Relaxed structures from a DFT study of gaseous InMe(nPr); name: methyl(propyl)indium

They can include metastable forms and fragments. An ion may have rearranged or come apart. Learned potentials proposed many of the starting structures.

The neutral form of InMe(nPr) (4 C, 10 H and 1 In atoms, doublet), relaxed in ωB97X-D3(BJ):
15
pbc="F F F"
In -0.617 -0.654 1.748
C 0.949 0.781 2.259
H 1.105 1.494 1.433
H 1.896 0.253 2.456
H 0.68 1.34 3.169
C 0.703 -0.626 -1.42
C -0.578 0.186 -1.228
C -1.547 -0.461 -0.233
H 1.374 -0.171 -2.165
H 0.475 -1.652 -1.754
H 1.275 -0.704 -0.477
H -0.313 1.203 -0.888
H -1.068 0.317 -2.211
H -1.875 -1.453 -0.585
H -2.46 0.147 -0.105

The cation of InMe(nPr) (4 C, 10 H and 1 In atoms, charge +1, singlet), relaxed in ωB97X-D3(BJ):
15
pbc="F F F"
In -0.593 0.701 0.944
C -0.453 0.701 3.024
H -0.765 1.68 3.417
H 0.588 0.503 3.322
H -1.106 -0.082 3.439
C 1.225 -0.953 -1.114
C -0.131 -0.603 -1.724
C -0.724 0.695 -1.155
H 1.667 -1.848 -1.574
H 1.14 -1.186 -0.029
H 1.948 -0.128 -1.227
H -0.028 -0.482 -2.814
H -0.838 -1.436 -1.577
H -1.774 0.856 -1.446
H -0.155 1.581 -1.488

The anion of InMe(nPr) (4 C, 10 H and 1 In atoms, charge -1, singlet), relaxed in ωB97X-D3(BJ):
15
pbc="F F F"
In -0.511 -0.782 2.061
C 1.053 0.887 1.936
H 1.78 0.709 1.12
H 1.621 0.993 2.879
H 0.556 1.856 1.724
C 0.49 -0.928 -1.422
C -0.509 0.176 -1.062
C -1.475 -0.258 0.041
H 1.184 -0.624 -2.227
H -0.037 -1.84 -1.754
H 1.096 -1.203 -0.542
H 0.059 1.062 -0.726
H -1.027 0.489 -1.997
H -2.1 -1.104 -0.309
H -2.181 0.566 0.277

The neutral form of In(nPr) (3 C, 7 H and 1 In atoms, singlet), relaxed in ωB97X-D3(BJ):
11
pbc="F F F"
In -1.025 -1.107 2.163
C -0.8 0.343 -0.938
C 0.426 0.535 -0.045
C 0.706 -0.702 0.815
H -0.982 1.208 -1.58
H -0.675 -0.534 -1.579
H -1.71 0.185 -0.344
H 1.286 0.79 -0.678
H 0.265 1.412 0.596
H 0.898 -1.57 0.17
H 1.611 -0.561 1.42

The cation of In(nPr) (3 C, 7 H and 1 In atoms, charge +1, doublet), relaxed in ωB97X-D3(BJ):
11
pbc="F F F"
In -1.131 -1.178 1.99
C -0.83 0.326 -0.892
C 0.431 0.553 -0.058
C 0.87 -0.646 0.725
H -1.02 1.17 -1.556
H -0.748 -0.575 -1.505
H -1.728 0.23 -0.262
H 1.266 0.792 -0.735
H 0.325 1.428 0.59
H 0.963 -1.589 0.185
H 1.604 -0.513 1.519

The anion of In(nPr) (3 C, 7 H and 1 In atoms, charge -1, doublet), relaxed in ωB97X-D3(BJ):
11
pbc="F F F"
In -0.974 -1.168 2.289
C -0.798 0.347 -0.954
C 0.423 0.544 -0.055
C 0.694 -0.694 0.796
H -0.99 1.215 -1.594
H -0.663 -0.529 -1.598
H -1.693 0.174 -0.346
H 1.281 0.822 -0.691
H 0.237 1.406 0.6
H 0.882 -1.562 0.149
H 1.6 -0.555 1.405
